Relaxed surfaces of Sc8CN3 (R-3m)

Miller indices refer to the conventional cell with roughly a = 6.5 Å, c = 16.1 Å. A slab's termination, or an adsorbate's site, needn't be the most stable one. Unless it was free, the lattice is the bulk crystal's, which may come from another functional.

A (22-43) slab (7 C, 21 N and 56 Sc atoms), relaxed in r2SCAN:
84
Lattice="11.2394 0 0 1.8732 11.23 0 0 0 24.945" pbc="T T F"
Sc 5.461 3.906 7.523
Sc 6.309 9.557 7.534
Sc 11.051 3.972 7.566
Sc 12.006 9.617 7.553
C 3.743 5.033 7.954
N 9.366 5.01 7.998
N 4.63 10.607 8.025
N 10.34 10.634 8.046
Sc 1.103 0.582 8.08
Sc 6.774 0.595 8.085
Sc 7.679 6.179 8.07
Sc 1.998 6.264 8.121
Sc 2.783 3.474 9.051
Sc 8.402 3.45 9.054
Sc 3.704 9.079 9.112
Sc 9.359 9.061 9.066
C 7.475 10.315 9.235
N 0.909 4.713 9.266
N 6.55 4.695 9.261
N 1.855 10.34 9.278
Sc 3.729 0.25 9.726
Sc 4.697 5.852 9.705
Sc 10.294 5.86 9.737
Sc 9.366 0.222 9.783
Sc 5.627 3.025 10.54
Sc 11.261 3.013 10.545
Sc 6.557 8.633 10.542
Sc 12.175 8.628 10.541
N 3.729 4.225 10.935
C 9.351 4.204 10.943
N 4.676 9.837 10.95
N 10.275 9.818 10.951
Sc 1.856 5.379 11.26
Sc 7.464 5.384 11.264
Sc 2.794 11.017 11.27
Sc 8.41 10.995 11.265
Sc 2.802 2.582 12.114
Sc 3.763 8.186 12.132
Sc 9.357 8.184 12.141
Sc 8.416 2.563 12.157
N 0.937 3.74 12.472
N 6.556 3.74 12.472
C 1.873 9.355 12.472
N 7.493 9.355 12.472
Sc 4.696 4.917 12.788
Sc 10.311 4.899 12.831
Sc 5.629 10.526 12.804
Sc 11.223 10.525 12.813
Sc 5.648 2.097 13.681
Sc 11.257 2.101 13.685
Sc 6.576 7.716 13.68
Sc 12.192 7.693 13.675
C 3.762 3.277 14.002
N 9.383 3.255 14.01
N 4.711 8.893 13.994
N 10.31 8.873 13.995
Sc 1.852 4.468 14.4
Sc 7.485 4.455 14.405
Sc 2.811 10.083 14.404
Sc 8.429 10.077 14.403
Sc 2.819 1.62 15.208
Sc 8.415 1.628 15.24
Sc 9.383 7.231 15.219
Sc 3.746 7.258 15.162
N 0.965 2.767 15.679
N 6.563 2.785 15.684
N 1.892 8.371 15.667
C 7.511 8.395 15.71
Sc 11.281 9.631 15.833
Sc 4.711 4.03 15.891
Sc 10.33 4.007 15.894
Sc 5.627 9.649 15.879
Sc 11.114 1.216 16.824
Sc 5.433 1.301 16.875
N 3.747 2.47 16.947
Sc 6.339 6.885 16.86
Sc 12.01 6.898 16.865
N 4.646 8.076 16.899
N 10.356 8.103 16.92
C 9.37 2.447 16.991
Sc 2.061 3.509 17.378
Sc 7.652 3.574 17.422
Sc 2.98 9.093 17.392
Sc 8.677 9.154 17.411

A (20-25) slab (5 C, 15 N and 40 Sc atoms), relaxed in r2SCAN with the first 32 atoms held:
60
Lattice="6.4891 0 0 -3.2445 14.2587 0 0 0 28.5149" pbc="T T F"
Sc 1.631 0.306 11.677
Sc 4.858 0.306 11.677
Sc 0 7.432 11.687
Sc 3.245 7.446 11.689
Sc 1.613 4.977 12.59
Sc 4.876 4.977 12.59
Sc 0 12.111 12.58
Sc 3.245 12.096 12.578
C 0 0 13.193
N 3.245 0 13.193
N -1.622 7.129 13.193
N 1.622 7.129 13.193
Sc 3.245 2.148 13.806
Sc 0 2.163 13.807
Sc -1.631 9.281 13.795
Sc 1.631 9.281 13.795
Sc 0 6.813 14.697
Sc 3.245 6.827 14.699
Sc -1.613 13.952 14.709
Sc 1.613 13.952 14.709
N 1.622 1.846 15.312
N 4.867 1.846 15.312
C 0 8.975 15.312
N 3.245 8.975 15.312
Sc 1.613 3.998 15.914
Sc 4.876 3.998 15.914
Sc 0 11.138 15.926
Sc 3.245 11.123 15.925
Sc 0 1.543 16.817
Sc 3.245 1.529 16.816
Sc -1.631 8.669 16.828
Sc 1.631 8.669 16.828
Sc 3.245 3.664 7.643
Sc 0 3.781 7.622
N 1.615 3.48 8.931
N 4.874 3.48 8.931
Sc 1.596 5.624 9.55
Sc 4.894 5.624 9.55
Sc 0 12.793 9.721
Sc 3.245 12.754 9.741
Sc 3.245 3.121 10.461
Sc 0 3.155 10.453
N -1.609 12.489 11.003
N 1.609 12.489 11.003
N 0 5.272 11.097
C 3.245 5.289 11.062
N -1.623 10.846 17.418
N 1.623 10.846 17.418
N 0 3.565 17.485
C 3.245 3.611 17.517
Sc -1.615 12.982 18.073
Sc 1.615 12.982 18.073
Sc 1.598 3.319 18.816
Sc 4.891 3.319 18.816
Sc 0 10.478 18.902
Sc 3.245 10.471 18.92
N 0 12.538 19.584
C 3.245 12.561 19.631
Sc -1.589 12.34 20.95
Sc 1.589 12.34 20.95

A (10-11) slab (2 C, 6 N and 16 Sc atoms), relaxed in r2SCAN with the first 8 atoms held:
24
Lattice="6.4891 0 0 -3.2445 5.6926 0 0 0 25.4382" pbc="T T F"
C 0 0 11.388
N 3.245 0 11.388
Sc -1.613 4.844 12.681
Sc 1.613 4.844 12.681
Sc 0 1.779 12.763
Sc 3.245 1.766 12.757
N 1.622 0.925 14.042
N 4.867 0.925 14.042
Sc 3.245 0.349 7.683
Sc 0 0.373 7.719
N -1.611 5.127 8.647
N 1.611 5.127 8.647
Sc 3.245 4.029 9.827
Sc 0 4.055 9.86
Sc 1.64 0.98 10.216
Sc 4.849 0.98 10.216
Sc 3.245 5.645 15.172
Sc 0 5.652 15.21
Sc 1.614 2.581 15.604
Sc 4.875 2.581 15.604
N 0 1.433 16.745
C 3.245 1.479 16.811
Sc 1.597 0.508 17.761
Sc 4.892 0.508 17.761

A (31-42) slab (7 C, 21 N and 56 Sc atoms), relaxed in r2SCAN with the first 30 atoms held:
84
Lattice="6.5523 0 0 0.2516 19.5501 0 0 0 27.099" pbc="T T F"
Sc 6.48 3.183 12.041
Sc 3.41 3.306 11.997
N 1.732 8.139 12.017
Sc 6.608 12.972 12.036
Sc 3.537 13.095 11.993
N 1.858 17.914 12.017
Sc 1.92 15.804 12.75
N 6.552 1.077 12.782
Sc 4.884 5.9 12.814
Sc 1.794 6.035 12.767
C 6.678 10.852 12.782
Sc 5.01 15.669 12.797
N 4.946 3.79 13.547
Sc 0.196 8.732 13.528
N 5.071 13.565 13.547
Sc 0.324 18.521 13.523
Sc 3.266 8.609 13.571
Sc 3.394 18.398 13.566
Sc 1.545 1.545 14.327
Sc 5.007 1.68 14.28
N 3.339 6.503 14.312
Sc 1.671 11.326 14.345
Sc 5.133 11.461 14.297
C 3.465 16.278 14.312
Sc 6.482 4.273 15.097
Sc 3.412 4.397 15.053
N 1.732 9.216 15.077
Sc 6.605 14.035 15.101
Sc 3.535 14.158 15.058
N 1.858 18.991 15.077
Sc 3.29 6.332 7.644
Sc 1.792 18.836 8.341
N 3.282 4.481 8.397
Sc 1.988 9.262 8.494
Sc 3.304 2.451 8.861
N 1.917 7.197 8.942
Sc 6.534 2.085 9.015
Sc 6.654 11.938 9.146
N 1.876 16.954 9.176
Sc 1.821 14.917 9.618
C 0.076 0.031 9.71
N 0.373 9.895 9.665
Sc 4.876 4.83 9.793
Sc 1.75 5.038 9.752
Sc 5.021 14.512 9.796
Sc 0.265 7.767 10.347
N 4.909 2.671 10.393
N 5.169 12.52 10.497
Sc 0.297 17.47 10.503
Sc 3.336 7.562 10.597
Sc 3.392 17.314 10.576
Sc 5.177 10.388 11.14
Sc 5.007 0.616 11.18
N 3.421 15.148 11.153
Sc 1.566 0.496 11.286
C 3.34 5.415 11.301
Sc 1.746 10.251 11.353
Sc 1.742 7.099 15.734
N 6.672 11.945 15.795
Sc 1.879 16.853 15.803
Sc 5.009 16.759 15.907
C 0.049 2.191 15.962
Sc 4.846 6.968 15.951
Sc 6.677 9.824 16.467
Sc 0.101 0.009 16.563
N 4.827 4.849 16.569
Sc 3.433 19.396 16.551
N 5.113 14.704 16.701
Sc 3.203 9.607 16.795
Sc 4.978 2.839 17.296
Sc 1.695 12.323 17.339
Sc 5.15 12.548 17.296
N 3.398 17.328 17.34
C 3.096 7.434 17.443
Sc 1.692 2.406 17.491
N 1.687 0.342 17.934
Sc 3.445 5.409 18.047
Sc 3.489 15.307 18.022
N 1.491 10.151 18.122
Sc 6.728 15.008 18.198
Sc 1.385 8.066 18.589
C 0.17 12.92 18.718
Sc 2.051 18.035 18.745
Sc 0.163 11 19.483
